Relaxed surfaces of PuCo2B2 (I4/mmm)

Miller indices refer to the conventional cell with roughly a = 3.5 Å, c = 9.2 Å. A slab's termination, or an adsorbate's site, needn't be the most stable one. Unless it was free, the lattice is the bulk crystal's, which may come from another functional.

A (001) slab with Pu beyond the crystal's formula (B4Co4Pu3, net moment 16.6 μB), relaxed in PBEsol:
11
Lattice="3.4747 0 0 0 3.4747 0 0 0 24.6431" pbc="T T F"
Pu 0 0 7.702
B 1.737 1.737 8.965
Co 1.737 0 9.97
Co 0 1.737 9.97
B 0 0 10.958
Pu 1.737 1.737 12.322
B 0 0 13.685
Co 1.737 0 14.674
Co 0 1.737 14.674
B 1.737 1.737 15.678
Pu 0 0 16.941
